Relaxed point defects in Fe5AlSi4 (P4/mmm)

Each is one defect in a periodic cell, named by the atoms that it adds and removes. Nearby atoms may have rearranged, and its site needn't be the most stable one. Unless it was free, the lattice is the bulk crystal's, which may come from another functional.

One interstitial Li atom (Al10Fe50LiSi40), relaxed in PBEsol with the lattice free:
101
Lattice="2.7574 -8.27 -0.0199 -11.0289 5.5135 0.0779 -27.4752 13.783 -13.6636" pbc="T T T"
Fe -33.048 11.012 -13.606
Fe -30.285 11.028 -13.602
Fe -33.051 13.775 -13.597
Fe -30.281 13.797 -13.63
Fe -35.812 16.524 -13.598
Fe -33.044 16.531 -13.584
Si -26.131 6.88 -12.293
Si -23.378 6.878 -12.311
Si -28.896 9.645 -12.267
Si -26.13 9.642 -12.3
Si -28.89 12.402 -12.276
Si -26.133 12.4 -12.294
Si -31.648 15.16 -12.25
Si -31.647 9.64 -12.249
Si -31.648 12.397 -12.241
Si -34.412 15.157 -12.223
Fe -21.988 5.5 -10.993
Fe -27.499 8.271 -10.968
Fe -24.745 8.259 -10.981
Fe -21.987 8.258 -10.995
Fe -27.5 11.019 -10.967
Fe -24.746 11.018 -10.977
Fe -27.501 13.772 -10.96
Fe -30.257 11.028 -10.926
Fe -30.257 13.786 -10.938
Fe -33.014 16.532 -10.907
Si -20.598 4.125 -9.584
Si -17.839 4.13 -9.599
Si -23.349 6.883 -9.567
Si -20.599 6.884 -9.577
Si -23.357 9.64 -9.561
Si -20.59 9.644 -9.586
Si -26.115 6.888 -9.544
Si -26.118 9.648 -9.545
Si -28.87 12.395 -9.524
Si -26.116 12.395 -9.54
Fe -16.446 2.762 -8.357
Fe -16.46 5.509 -8.351
Fe -19.209 2.748 -8.345
Fe -24.733 5.507 -8.302
Fe -21.965 5.49 -8.319
Fe -19.204 5.507 -8.339
Fe -24.735 8.263 -8.303
Fe -21.962 8.275 -8.321
Fe -19.198 8.267 -8.339
Fe -24.736 11.007 -8.299
Al -12.315 1.37 -6.964
Al -20.553 4.083 -6.858
Al -20.556 6.882 -6.855
Al -15.097 6.869 -6.854
Al -20.548 9.686 -6.859
Al -15.063 1.376 -6.827
Al -17.835 4.137 -6.827
Al -15.076 4.12 -6.827
Al -17.826 6.896 -6.812
Al -23.369 9.645 -6.798
Fe -10.837 -0.125 -5.496
Fe -10.83 2.864 -5.496
Fe -8.194 -2.766 -5.374
Fe -13.674 0.023 -5.254
Fe -13.679 2.722 -5.253
Fe -16.473 2.765 -5.31
Fe -19.221 5.496 -5.301
Fe -16.476 5.515 -5.305
Fe -13.717 5.493 -5.333
Fe -19.218 8.268 -5.305
Si -11.911 1.374 -4.562
Si -9.593 -1.412 -4.09
Si -6.851 -1.391 -4.115
Si -9.536 1.367 -4.133
Si -12.367 4.146 -4.073
Si -9.597 4.148 -4.078
Si -15.141 4.155 -4.053
Si -15.214 1.374 -4.032
Si -17.888 6.863 -4.044
Si -15.119 6.875 -4.05
Li -13.185 1.38 -3.214
Fe -5.568 -2.79 -2.658
Fe -5.558 -0.065 -2.669
Fe -11.116 0.046 -2.71
Fe -8.321 -0.025 -2.664
Fe -11.122 2.738 -2.706
Fe -8.345 2.732 -2.651
Fe -11.053 5.497 -2.645
Fe -13.806 5.591 -2.617
Fe -5.706 2.537 -2.529
Fe -13.963 2.984 -2.47
Si -4.184 -4.143 -1.328
Si -1.419 -4.134 -1.266
Si -9.692 -1.368 -1.327
Si -6.934 -1.403 -1.328
Si -4.241 -1.321 -1.266
Si -7.005 1.299 -1.26
Si -9.711 1.37 -1.335
Si -4.163 1.365 -1.335
Si -9.699 4.111 -1.322
Si -12.431 4.162 -1.277
Fe -0.036 -5.515 -0.013
Fe -0.04 -2.753 -0.012
Fe -0.046 -0.008 -0.005
Fe -8.332 -0.026 0.059
